Relaxed structures from a DFT study of cyclo[C(CHCH)CCHCHCHCH] adsorbed on Mo(321)

They can include metastable forms and reference structures, such as a clean host or a free molecule. Learned potentials proposed many of the starting structures, and made any amorphous part.

A slab (C8H6Mo66), relaxed in rev-vdW-DF2 with the first 30 atoms held:
80
Lattice="9.9571 0 0 -1.9914 11.1768 0 0 0 25" pbc="T T F"
Mo 0 0 6
Mo 7.966 1.863 6
Mo 5.974 3.726 6
Mo 3.983 5.588 6
Mo 1.991 7.451 6
Mo 0 9.314 6
Mo 2.987 0.532 6.841
Mo 0.996 2.395 6.841
Mo 8.961 4.258 6.841
Mo 6.97 6.121 6.841
Mo 4.978 7.983 6.841
Mo 2.987 9.846 6.841
Mo 5.974 1.065 7.683
Mo 3.983 2.927 7.683
Mo 1.991 4.79 7.683
Mo 0 6.653 7.683
Mo 7.966 8.516 7.683
Mo 5.974 10.379 7.683
Mo 8.961 1.597 8.525
Mo 6.97 3.46 8.525
Mo 4.978 5.322 8.525
Mo 2.987 7.185 8.525
Mo 0.996 9.048 8.525
Mo -0.996 10.911 8.525
Mo 3.983 0.266 9.366
Mo 1.991 2.129 9.366
Mo 0 3.992 9.366
Mo 7.966 5.854 9.366
Mo 5.974 7.717 9.366
Mo 3.983 9.58 9.366
Mo 6.987 0.801 10.213
Mo 4.988 2.662 10.207
Mo 2.992 4.522 10.227
Mo 1.014 6.367 10.223
Mo -0.984 8.244 10.203
Mo 6.99 10.098 10.192
Mo 6.001 5.029 11.049
Mo 0.045 1.305 11.072
Mo 8.002 3.17 11.058
Mo 4.008 6.905 11.07
Mo 2.041 8.776 11.08
Mo 0.036 10.61 11.081
Mo 6.992 7.442 11.847
Mo 3.028 1.819 11.925
Mo 1.027 3.713 11.931
Mo 8.964 5.55 11.861
Mo 5.042 9.33 11.885
Mo 3.03 11.162 11.893
Mo 7.994 0.54 12.738
Mo 0.025 7.912 12.718
Mo 5.987 2.398 12.754
Mo 3.996 4.249 12.767
Mo 2.041 6.125 12.838
Mo 7.98 9.847 12.769
Mo 5.056 6.673 13.435
Mo 0.996 1.141 13.54
Mo 8.916 2.962 13.517
Mo 6.942 4.773 13.466
Mo 3.05 8.54 13.531
Mo 0.957 10.322 13.659
Mo 3.991 1.599 14.241
Mo 7.945 7.21 14.244
Mo 5.96 9.05 14.237
Mo 3.952 10.943 14.201
Mo 1.994 3.429 14.252
Mo -0.104 5.204 14.318
C -0.958 10.452 14.713
C 0.824 8.446 14.813
C 1.891 7.409 14.989
H 0.643 0.207 15.275
H 2.897 7.809 15.405
C -1.405 9.271 15.473
C -0.404 8.231 15.577
C 1.626 6.152 15.694
H 2.499 5.568 16.013
C -0.666 6.95 16.21
H 7.864 9.419 16.32
C 0.388 5.976 16.375
H 8.432 6.864 16.887
H 0.283 5.186 17.121

A slab (C8H6Mo66), relaxed in rev-vdW-DF2 with the first 30 atoms held:
80
Lattice="9.9571 0 0 -1.9914 11.1768 0 0 0 25" pbc="T T F"
Mo 0 0 6
Mo 7.966 1.863 6
Mo 5.974 3.726 6
Mo 3.983 5.588 6
Mo 1.991 7.451 6
Mo 0 9.314 6
Mo 2.987 0.532 6.841
Mo 0.996 2.395 6.841
Mo 8.961 4.258 6.841
Mo 6.97 6.121 6.841
Mo 4.978 7.983 6.841
Mo 2.987 9.846 6.841
Mo 5.974 1.065 7.683
Mo 3.983 2.927 7.683
Mo 1.991 4.79 7.683
Mo 0 6.653 7.683
Mo 7.966 8.516 7.683
Mo 5.974 10.379 7.683
Mo 8.961 1.597 8.525
Mo 6.97 3.46 8.525
Mo 4.978 5.322 8.525
Mo 2.987 7.185 8.525
Mo 0.996 9.048 8.525
Mo -0.996 10.911 8.525
Mo 3.983 0.266 9.366
Mo 1.991 2.129 9.366
Mo 0 3.992 9.366
Mo 7.966 5.854 9.366
Mo 5.974 7.717 9.366
Mo 3.983 9.58 9.366
Mo 6.996 0.796 10.224
Mo 5.003 2.654 10.213
Mo 3.012 4.523 10.208
Mo 1.013 6.39 10.222
Mo -0.994 8.244 10.213
Mo 6.992 10.097 10.207
Mo 2.023 8.764 11.049
Mo 0.021 10.605 11.021
Mo 0.035 1.294 11.078
Mo 7.999 3.166 11.068
Mo 6.026 5.023 11.068
Mo 4.032 6.907 11.077
Mo 3.014 1.847 11.893
Mo 1.038 3.695 11.88
Mo -0.964 5.542 11.917
Mo 7.034 7.441 11.942
Mo 5.029 9.335 11.882
Mo 3.025 11.154 11.883
Mo 7.969 0.518 12.781
Mo 5.987 2.348 12.796
Mo 4.035 4.23 12.762
Mo 2.05 6.041 12.757
Mo 0.082 7.91 12.82
Mo 7.984 9.853 12.825
Mo 0.963 1.138 13.495
Mo 8.92 2.942 13.5
Mo 6.957 4.779 13.502
Mo 5.039 6.63 13.466
Mo 2.984 8.444 13.545
Mo 0.993 10.416 13.455
Mo 3.889 1.651 14.245
Mo 1.98 3.411 14.238
Mo -0.035 5.205 14.235
Mo 8.059 7.237 14.305
Mo 5.803 9.061 14.259
Mo 3.853 10.8 14.329
C 0.811 8.531 14.86
C 7.873 9.278 15.008
C -0.987 10.259 15.092
C 0.367 9.814 15.413
C 2.053 7.998 15.47
H 0.731 0.057 15.57
H 7.03 9.754 15.644
H 2.115 6.943 15.751
C 1.366 10.761 15.872
C 3.012 8.924 16.039
H 2.99 0.522 16.326
C 2.697 10.314 16.258
H 3.855 8.495 16.589
H 3.216 10.845 17.062

A slab (C8H6Mo66), relaxed in rev-vdW-DF2 with the first 30 atoms held:
80
Lattice="9.9571 0 0 -1.9914 11.1768 0 0 0 25" pbc="T T F"
Mo 0 0 6
Mo 7.966 1.863 6
Mo 5.974 3.726 6
Mo 3.983 5.588 6
Mo 1.991 7.451 6
Mo 0 9.314 6
Mo 2.987 0.532 6.841
Mo 0.996 2.395 6.841
Mo 8.961 4.258 6.841
Mo 6.97 6.121 6.841
Mo 4.978 7.983 6.841
Mo 2.987 9.846 6.841
Mo 5.974 1.065 7.683
Mo 3.983 2.927 7.683
Mo 1.991 4.79 7.683
Mo 0 6.653 7.683
Mo 7.966 8.516 7.683
Mo 5.974 10.379 7.683
Mo 8.961 1.597 8.525
Mo 6.97 3.46 8.525
Mo 4.978 5.322 8.525
Mo 2.987 7.185 8.525
Mo 0.996 9.048 8.525
Mo -0.996 10.911 8.525
Mo 3.983 0.266 9.366
Mo 1.991 2.129 9.366
Mo 0 3.992 9.366
Mo 7.966 5.854 9.366
Mo 5.974 7.717 9.366
Mo 3.983 9.58 9.366
Mo 6.992 0.787 10.206
Mo 5.005 2.658 10.204
Mo 3.004 4.51 10.21
Mo 1.01 6.384 10.209
Mo -0.986 8.256 10.247
Mo 6.994 10.106 10.221
Mo 0.037 1.293 11.059
Mo 8.019 3.165 11.066
Mo 6.018 5.04 11.057
Mo 4.01 6.891 11.06
Mo 2.019 8.777 11.071
Mo 0.024 10.635 11.112
Mo 3.02 1.823 11.904
Mo 1.028 3.708 11.908
Mo -0.954 5.557 11.896
Mo 6.982 7.424 11.885
Mo 5.006 9.29 11.879
Mo 3.045 11.165 11.883
Mo 6.057 2.41 12.733
Mo 4.013 4.227 12.747
Mo 7.997 0.518 12.752
Mo 2.015 6.114 12.763
Mo 0.029 7.947 12.755
Mo 8 9.841 12.839
Mo 8.973 2.951 13.497
Mo 6.954 4.822 13.499
Mo 4.94 6.634 13.471
Mo 2.965 8.519 13.49
Mo 1.039 10.313 13.637
Mo 0.923 1.161 13.661
Mo 4.006 1.583 14.178
Mo 8.011 7.1 14.243
Mo 5.843 9.019 14.215
Mo 4.012 10.905 14.212
Mo 1.975 3.532 14.271
Mo 0.003 5.298 14.257
C -1.158 10.623 14.922
C 7.745 9.682 15.299
C 2.264 1.699 15.488
H 6.803 10.236 15.622
C 0.108 10.391 15.624
C 2.887 0.41 15.858
C 0.512 9.055 15.898
C -0.519 8.056 16.094
C 8.073 8.474 16.058
H 1.494 8.859 16.34
H 1.995 2.354 16.352
H 3.589 0.355 16.704
H -0.249 7.194 16.712
H 7.36 8.071 16.784

A slab (C8H6Mo66), relaxed in rev-vdW-DF2 with the first 30 atoms held:
80
Lattice="9.9571 0 0 -1.9914 11.1768 0 0 0 25" pbc="T T F"
Mo 0 0 6
Mo 7.966 1.863 6
Mo 5.974 3.726 6
Mo 3.983 5.588 6
Mo 1.991 7.451 6
Mo 0 9.314 6
Mo 2.987 0.532 6.841
Mo 0.996 2.395 6.841
Mo 8.961 4.258 6.841
Mo 6.97 6.121 6.841
Mo 4.978 7.983 6.841
Mo 2.987 9.846 6.841
Mo 5.974 1.065 7.683
Mo 3.983 2.927 7.683
Mo 1.991 4.79 7.683
Mo 0 6.653 7.683
Mo 7.966 8.516 7.683
Mo 5.974 10.379 7.683
Mo 8.961 1.597 8.525
Mo 6.97 3.46 8.525
Mo 4.978 5.322 8.525
Mo 2.987 7.185 8.525
Mo 0.996 9.048 8.525
Mo -0.996 10.911 8.525
Mo 3.983 0.266 9.366
Mo 1.991 2.129 9.366
Mo 0 3.992 9.366
Mo 7.966 5.854 9.366
Mo 5.974 7.717 9.366
Mo 3.983 9.58 9.366
Mo 6.973 0.812 10.211
Mo 4.991 2.657 10.207
Mo 3.009 4.516 10.223
Mo 1.027 6.376 10.2
Mo -0.975 8.248 10.203
Mo 6.984 10.113 10.204
Mo 0.034 1.308 11.043
Mo 7.99 3.193 11.058
Mo 6.016 5.044 11.091
Mo 4.031 6.882 11.077
Mo 2.039 8.738 11.077
Mo 0.034 10.62 11.064
Mo 3.005 1.831 11.894
Mo 0.987 3.719 11.857
Mo -0.953 5.612 11.865
Mo 7.029 7.456 11.898
Mo 5.01 9.289 11.921
Mo 3.022 11.174 11.925
Mo 8.006 0.525 12.711
Mo 0.034 7.962 12.747
Mo 7.966 9.828 12.748
Mo 6.027 2.425 12.834
Mo 3.999 4.192 12.787
Mo 2.023 6.06 12.83
Mo 8.992 2.962 13.415
Mo 0.923 1.073 13.509
Mo 6.986 4.869 13.516
Mo 2.988 8.588 13.497
Mo 0.953 10.376 13.506
Mo 4.935 6.699 13.566
Mo 7.999 7.17 14.226
Mo 5.95 9.065 14.233
Mo 3.998 10.995 14.245
Mo 3.784 1.427 14.303
Mo 0.052 5.39 14.287
Mo 1.869 3.269 14.353
C 3.757 5.388 14.821
C 5.552 3.493 14.904
C 5.743 2.022 14.988
C 4.169 4.056 15.237
C 2.392 5.875 15.263
H 6.366 4.108 15.421
H 6.595 1.696 15.631
H 2.379 6.913 15.634
C 3.339 3.227 16.111
C 1.554 4.936 16.055
H 3.814 2.388 16.638
C 2.07 3.703 16.569
H 0.679 5.352 16.599
H 1.501 3.136 17.306
